Relaxed structures: PbTiO3/NaSbO3 on CaTiO3(001)

Each layer is strained to the substrate's lattice, and an alloy is one ordered cell. In a superlattice, the layers' middles were held while the interfaces relaxed.

Bulk PbTiO3, strained in its (001) plane, started from a⁻a⁻c⁺ tilts (PbTiO3), relaxed in r2SCAN:
{"group": "Pnma", "cell": {"a": 5.401, "b": 8.108, "c": 5.401}, "sites": [["O", "4c", 0, 0.75, 0.9995], ["O", "8d", 0.2215, 0.0002, 0.7215], ["Pb", "4c", 0.0001, 0.75, 0.5], ["Ti", "4a", 0, 0, 0]]}

Bulk PbTiO3, strained in its (001) plane, started from a⁻a⁻c⁻ tilts (PbTiO3), relaxed in r2SCAN:
{"group": "C2/c", "cell": {"a": 9.741, "b": 5.401, "c": 5.401, "beta": 123.67}, "sites": [["O", "4e", 0, 0.2508, 0.25], ["O", "8f", 0.2497, 0.0321, 0.2176], ["Pb", "4e", 0, 0.2502, 0.75], ["Ti", "4d", 0.25, 0.25, 0.5]]}

Bulk NaSbO3, strained in its (001) plane, started from a⁻a⁻c⁻ tilts (NaSbO3), relaxed in r2SCAN:
{"group": "C2/c", "cell": {"a": 9.442, "b": 5.401, "c": 5.401, "beta": 124.83}, "sites": [["Na", "4e", 0, 0.2463, 0.75], ["O", "4e", 0, 0.1745, 0.25], ["O", "8f", 0.213, 0.4511, 0.762], ["Sb", "4d", 0.25, 0.25, 0.5]]}

A superlattice of the two layers (11 Na, 72 O, 13 Pb, 11 Sb and 13 Ti atoms), relaxed in r2SCAN:
120
Lattice="5.401 0 0 0 5.401 0 0 -0.0039 47.5072" pbc="T T T"
Sb 0.009 5.376 0.024
Ti 2.68 2.675 0.136
O 3.834 1.134 0.174
O 4.257 3.809 0.18
Na 5.39 2.539 1.875
Na 2.724 5.232 1.873
O 0.414 0.094 1.953
O 2.34 2.766 1.951
O 3.77 1.066 3.534
O 4.329 3.77 3.526
Sb 2.707 2.692 3.877
Sb 5.394 5.394 3.869
O 1.083 1.6 4.199
O 1.616 4.299 4.195
Na 2.662 0.202 5.773
O 3.177 2.568 5.785
Na 0.039 2.905 5.775
O 4.928 5.266 5.783
O 1.085 1.607 7.352
O 1.616 4.308 7.352
Sb 0 0 7.694
Sb 2.7 2.7 7.694
O 3.785 1.093 8.037
O 4.316 3.794 8.037
O 0.467 0.125 9.618
Na 5.365 2.495 9.618
O 2.234 2.826 9.618
Na 2.737 5.195 9.618
O 3.785 1.093 11.199
O 4.316 3.794 11.199
Sb 0 0 11.541
Sb 2.7 2.701 11.541
O 1.085 1.607 11.884
O 1.616 4.308 11.884
Na 2.664 0.206 13.465
O 3.167 2.575 13.465
Na 0.036 2.906 13.465
O 4.934 5.276 13.465
O 1.08 1.609 15.037
O 1.616 4.312 15.065
Sb 5.393 0.005 15.384
Sb 2.7 2.698 15.383
O 3.773 1.085 15.715
O 4.316 3.791 15.728
O 0.422 0.16 17.306
Na 5.377 2.521 17.317
O 2.257 2.781 17.303
Na 2.713 5.202 17.304
O 4.307 3.794 18.92
O 3.75 1.068 18.972
Sb 5.397 0.002 19.232
Sb 2.687 2.699 19.233
O 1.636 4.345 19.399
O 1.036 1.656 19.556
O 2.974 2.722 21.188
O 5.183 5.293 21.194
Pb 2.704 0.066 21.391
Na 0.007 2.803 21.421
O 1.218 1.463 23.09
Ti 0.02 0.06 23.225
Ti 2.744 2.757 23.219
O 1.437 4.136 23.17
O 3.909 1.212 23.311
O 4.147 3.94 23.329
O 0.076 0 25.232
O 2.61 2.656 25.235
Pb 0.045 2.769 25.213
Pb 2.734 0.062 25.253
O 4.201 1.481 27.227
Ti 2.709 2.739 27.25
O 3.895 4.187 27.22
Ti 0.029 0.04 27.254
O 1.524 1.158 27.294
O 1.171 3.855 27.272
Pb 2.721 0.025 29.28
Pb 0.008 2.729 29.273
O 2.714 2.691 29.275
O 5.382 5.38 29.276
Ti 0 -0.002 31.293
O 3.878 1.176 31.296
O 1.177 1.522 31.291
Ti 2.7 2.699 31.293
O 4.224 3.876 31.296
O 1.523 4.222 31.291
O 0.004 -0.002 33.32
Pb 2.7 -0.002 33.32
Pb 0.001 2.699 33.32
O 2.696 2.699 33.32
Ti 0 -0.002 35.347
O 1.523 1.175 35.349
O 4.224 1.521 35.344
Ti 2.7 2.698 35.347
O 1.177 3.876 35.349
O 3.878 4.222 35.344
Pb 2.701 -0.002 37.373
O 5.397 -0.002 37.373
O 2.705 2.698 37.373
Pb 5.4 2.698 37.373
Ti 0.011 5.391 39.335
O 3.878 1.181 39.408
O 1.156 1.538 39.379
Ti 2.705 2.688 39.44
O 4.222 3.896 39.407
O 1.521 4.246 39.376
O 0.037 0.011 41.428
Pb 0.025 2.682 41.407
O 2.649 2.721 41.373
Pb 2.71 5.379 41.406
Ti 0.001 5.389 43.333
O 4.193 1.507 43.379
O 3.893 4.222 43.377
O 1.464 1.239 43.481
Ti 2.723 2.691 43.535
O 1.207 3.937 43.482
Pb 2.71 -0.002 45.424
Pb 0.007 2.699 45.427
O 2.823 2.705 45.427
O 5.228 5.383 45.525
O 1.162 1.542 47.316
O 1.571 4.22 47.317
